Relaxed structures: Ca(111) on Ta2C(01−11) (anti-CdI2 structure)

The metal film is strained to fit the substrate, and the learned potential PET-MAD placed it. DFT then relaxed the substrate's upper half and the film's two nearest planes, with the rest of the film rigid.

The strained film alone (36 Ca atoms), relaxed in r2SCAN+rVV10:
36
Lattice="0 11.2343 0 -10.8599 5.6171 0 0 0 30.609" pbc="T T F"
Ca -4.153 5.16 15.514
Ca -7.736 7.038 15.548
Ca -0.565 6.996 15.525
Ca -7.736 10.83 15.508
Ca -0.455 10.765 15.535
Ca -4.04 12.626 15.544
Ca -7.739 14.562 15.533
Ca -0.48 3.274 15.557
Ca -4.133 8.901 15.569
Ca -5.565 3.263 18.649
Ca -9.21 12.657 18.64
Ca -1.927 1.393 18.668
Ca -1.97 5.144 18.654
Ca -9.177 5.171 18.673
Ca -5.563 7.008 18.67
Ca -9.173 8.923 18.654
Ca -1.944 8.9 18.665
Ca -5.58 10.767 18.654
Ca -3.39 3.27 21.83
Ca -7.01 5.142 21.83
Ca -10.63 7.014 21.83
Ca -3.39 7.015 21.83
Ca -7.01 8.887 21.83
Ca -10.63 10.759 21.83
Ca -3.39 10.759 21.83
Ca -7.01 12.632 21.83
Ca -10.63 14.504 21.83
Ca -0.977 3.27 25.033
Ca -4.597 5.142 25.033
Ca -8.217 7.015 25.033
Ca -0.977 7.015 25.033
Ca -4.597 8.887 25.033
Ca -8.217 10.759 25.033
Ca -0.977 10.759 25.033
Ca -4.597 12.632 25.033
Ca -8.217 14.504 25.033

The substrate's slab alone (28 C and 56 Ta atoms), relaxed in r2SCAN+rVV10:
84
Lattice="0 11.2343 0 -10.8599 5.6171 0 0 0 30.609" pbc="T T F"
C -3.103 2.546 5.5
C 0 2.545 5.5
C -7.757 8.163 5.5
C -4.654 8.163 5.5
C -1.551 8.163 5.5
C -9.308 13.78 5.5
C -6.205 13.78 5.5
Ta -1.551 1.054 5.564
Ta -9.308 6.671 5.564
Ta -6.205 6.671 5.564
Ta -3.102 6.671 5.564
Ta 0 6.671 5.564
Ta -7.757 12.288 5.564
Ta -4.654 12.288 5.564
Ta -7.757 4.025 5.847
Ta -4.654 4.025 5.847
Ta -1.551 4.025 5.847
Ta -9.308 9.642 5.847
Ta -6.205 9.642 5.847
Ta -3.103 9.642 5.847
Ta 0 9.642 5.847
Ta -3.103 2.325 7.819
Ta 0 2.325 7.819
Ta -7.757 7.942 7.819
Ta -4.654 7.942 7.819
Ta -1.552 7.942 7.819
Ta -9.309 13.559 7.819
Ta -6.206 13.559 7.819
C -4.654 3.856 7.987
C -1.551 3.856 7.987
C -9.309 9.474 7.987
C -6.206 9.473 7.987
C -3.103 9.473 7.987
C 0 9.473 7.987
C -7.757 15.091 7.987
Ta -9.309 5.385 8.175
Ta -6.206 5.385 8.175
Ta -3.103 5.385 8.175
Ta 0 5.385 8.175
Ta -7.757 11.002 8.175
Ta -4.654 11.002 8.175
Ta -1.551 11.002 8.175
Ta -4.654 3.613 10.16
Ta -1.551 3.613 10.16
Ta -9.309 9.23 10.16
Ta -6.206 9.23 10.16
Ta -3.103 9.23 10.16
Ta 0 9.23 10.16
Ta -7.757 14.847 10.16
C -9.309 5.142 10.347
C -6.206 5.142 10.347
C -3.103 5.142 10.347
C 0 5.142 10.347
C -7.757 10.759 10.347
C -4.654 10.759 10.347
C -1.551 10.759 10.347
Ta 0 1.056 10.515
Ta -7.757 6.674 10.515
Ta -4.654 6.674 10.515
Ta -1.551 6.674 10.515
Ta -9.308 12.291 10.515
Ta -6.205 12.291 10.515
Ta -3.102 12.291 10.515
Ta -9.308 4.973 12.488
Ta -6.205 4.973 12.488
Ta -3.103 4.974 12.488
Ta 0 4.973 12.488
Ta -7.757 10.591 12.488
Ta -4.654 10.591 12.488
Ta -1.551 10.591 12.488
C 0 0.836 12.835
Ta -1.552 2.328 12.77
C -7.757 6.453 12.835
C -4.654 6.453 12.835
C -1.551 6.453 12.835
Ta -9.309 7.945 12.77
Ta -6.206 7.945 12.77
Ta -3.103 7.945 12.77
Ta 0 7.945 12.77
C -9.309 12.07 12.835
C -6.206 12.07 12.835
C -3.103 12.07 12.835
Ta -7.757 13.562 12.77
Ta -4.654 13.562 12.77

The strained film alone (36 Ca atoms), relaxed in r2SCAN+rVV10:
36
Lattice="0 11.2343 0 -10.8599 5.6171 0 0 0 30.609" pbc="T T F"
Ca -3.338 4.904 15.214
Ca -6.958 6.777 15.214
Ca -10.578 8.649 15.214
Ca -3.338 8.649 15.214
Ca -6.958 10.521 15.214
Ca -10.578 12.394 15.214
Ca -3.338 12.394 15.214
Ca -6.958 14.266 15.214
Ca -10.578 16.138 15.214
Ca -1.208 1.162 18.323
Ca -4.828 3.035 18.323
Ca -8.448 4.907 18.323
Ca -1.208 4.907 18.323
Ca -4.828 6.78 18.323
Ca -8.448 8.652 18.323
Ca -1.208 8.652 18.323
Ca -4.828 10.524 18.323
Ca -8.448 12.397 18.323
Ca -2.673 3.029 21.504
Ca -6.292 4.902 21.504
Ca -9.912 6.774 21.504
Ca -2.673 6.774 21.504
Ca -6.292 8.646 21.504
Ca -9.912 10.519 21.504
Ca -2.673 10.519 21.504
Ca -6.292 12.391 21.504
Ca -9.912 14.264 21.504
Ca -0.259 3.029 24.707
Ca -3.879 4.902 24.707
Ca -7.499 6.774 24.707
Ca -0.259 6.774 24.707
Ca -3.879 8.646 24.707
Ca -7.499 10.519 24.707
Ca -0.259 10.519 24.707
Ca -3.879 12.391 24.707
Ca -7.499 14.264 24.707
